Relaxed surfaces of Tm2Pt (Pnma)

Miller indices refer to the conventional cell with roughly a = 7.0 Å, b = 4.7 Å, c = 8.6 Å. A slab's termination, or an adsorbate's site, needn't be the most stable one. Unless it was free, the lattice is the bulk crystal's, which may come from another functional.

A (001) slab (8 Pt and 16 Tm atoms), relaxed in r2SCAN:
24
Lattice="4.6941 0 0 0 6.9945 0 0 0 31.0841" pbc="T T F"
Tm 3.521 0.233 7.665
Tm 1.174 4.441 8.294
Pt 1.174 1.705 8.51
Pt 3.521 5.365 9.702
Tm 3.521 2.574 9.892
Tm 1.174 6.974 10.512
Tm 1.174 3.512 11.982
Pt 3.521 1.772 12.62
Tm 3.521 5.917 12.663
Tm 1.174 0.942 14.078
Pt 1.174 5.145 14.192
Tm 3.521 3.389 14.844
Tm 3.521 6.886 16.24
Pt 1.174 1.647 16.892
Tm 1.174 4.44 17.006
Tm 3.521 2.42 18.421
Pt 3.521 5.269 18.464
Tm 1.174 0.014 19.102
Tm 1.174 3.477 20.572
Tm 3.521 6.072 21.192
Pt 3.521 1.868 21.382
Pt 1.174 5.202 22.575
Tm 1.174 0.944 22.79
Tm 3.521 3.73 23.419

A (010) slab (12 Pt and 24 Tm atoms), relaxed in r2SCAN:
36
Lattice="6.9945 0 0 0 8.6044 0 0 0 27.0352" pbc="T T F"
Tm 2.661 0.778 7.422
Tm 6.159 3.525 7.422
Tm 3.239 5.747 7.83
Tm 6.736 7.16 7.83
Pt 5.287 0.99 8.097
Pt 1.789 3.312 8.097
Pt 5.319 5.216 9.565
Pt 1.822 7.69 9.565
Tm 0.292 1.465 9.904
Tm 3.789 2.837 9.904
Tm 1.001 4.972 10.085
Tm 4.498 7.935 10.085
Tm 2.521 0.704 12.333
Tm 6.019 3.598 12.333
Tm 3.417 5.732 12.4
Tm 6.914 7.174 12.4
Pt 5.318 0.832 12.456
Pt 1.821 3.47 12.456
Tm 0.08 1.43 14.635
Tm 3.577 2.872 14.635
Pt 5.173 5.134 14.579
Pt 1.676 7.772 14.579
Tm 0.976 5.007 14.703
Tm 4.473 7.9 14.703
Tm 2.497 0.669 16.95
Tm 5.994 3.633 16.95
Tm 3.205 5.767 17.132
Tm 6.703 7.139 17.132
Pt 5.173 0.914 17.47
Pt 1.675 3.388 17.47
Pt 5.205 5.292 18.939
Pt 1.708 7.615 18.939
Tm 0.259 1.445 19.205
Tm 3.756 2.858 19.205
Tm 0.836 5.08 19.614
Tm 4.333 7.827 19.614

A (011) slab (12 Pt and 24 Tm atoms), relaxed in r2SCAN:
36
Lattice="6.9945 0 0 0 9.8016 0 0 0 26.9799" pbc="T T F"
Tm 6.364 1.519 7.929
Tm 4.127 6.419 7.929
Tm 2.184 3.532 8.595
Tm 1.313 8.432 8.595
Pt 4.969 3.659 9.061
Pt 5.523 8.56 9.061
Pt 1.37 1.086 9.908
Pt 2.128 5.986 9.908
Tm 4.122 1.073 10.068
Tm 6.37 5.974 10.068
Tm 6.872 2.925 11.195
Tm 3.62 7.826 11.195
Tm 3.652 4.197 11.625
Tm 6.839 9.098 11.625
Tm 2.355 1.164 12.787
Pt 5.153 1.264 12.772
Tm 1.143 6.065 12.787
Pt 5.339 6.165 12.772
Pt 1.656 3.637 14.208
Tm 5.852 3.737 14.193
Pt 1.841 8.538 14.208
Tm 4.64 8.638 14.193
Tm 0.155 0.703 15.355
Tm 3.342 5.604 15.355
Tm 3.375 1.976 15.785
Tm 0.123 6.876 15.785
Tm 0.624 3.827 16.912
Tm 2.873 8.728 16.912
Pt 4.867 3.815 17.072
Pt 5.625 8.716 17.072
Pt 1.472 1.242 17.919
Pt 2.026 6.142 17.919
Tm 5.682 1.369 18.385
Tm 4.81 6.27 18.385
Tm 2.867 3.382 19.051
Tm 0.63 8.283 19.051

A (112) slab (16 Pt and 32 Tm atoms), relaxed in r2SCAN with the first 22 atoms held:
48
Lattice="8.4236 0 0 -3.192 11.6105 0 0 0 25.8274" pbc="T T F"
Tm 5.339 2.851 10.796
Pt 3.363 0.737 10.905
Tm -2.594 11.224 11.198
Tm -0.887 5.368 11.253
Tm 2.435 6.323 11.312
Tm 5.413 7.904 11.627
Tm 2.017 3.004 11.741
Tm 0.31 8.859 11.686
Pt 7.677 1.88 12.034
Tm 2.509 11.376 12.143
Pt 4.773 5.187 12.4
Pt 0.459 6.423 13.427
Tm 2.723 0.235 13.685
Pt -2.445 9.73 13.794
Tm 4.921 2.751 14.142
Tm 3.214 8.607 14.087
Tm -0.181 3.706 14.2
Tm 2.797 5.287 14.515
Tm 7.825 0.387 14.629
Tm 6.118 6.242 14.574
Pt 1.869 10.874 14.922
Tm -0.107 8.759 15.031
Tm -0.639 5.434 7.799
Pt 5.902 3.29 8.246
Tm 3.114 2.274 8.32
Pt 0.639 0.029 8.389
Tm 1.755 7.722 8.436
Tm 5.214 8.912 8.377
Tm 3.035 11.534 8.795
Tm 4.501 5.524 8.94
Tm -0.199 10.416 8.896
Pt 1.737 4.614 9.184
Tm -0.123 2.48 9.328
Pt -0.986 7.698 9.474
Pt 3.107 9.051 10.37
Pt 2.125 2.559 15.457
Pt 6.217 3.913 16.354
Tm 5.355 9.13 16.499
Pt 3.495 6.996 16.644
Tm 5.43 1.194 16.931
Tm 0.731 6.087 16.888
Tm 2.197 0.076 17.032
Tm 3.476 3.889 17.392
Pt 4.593 11.582 17.439
Tm 0.018 2.698 17.45
Tm 2.118 9.337 17.508
Pt -0.671 8.32 17.581
Tm 5.87 6.176 18.029
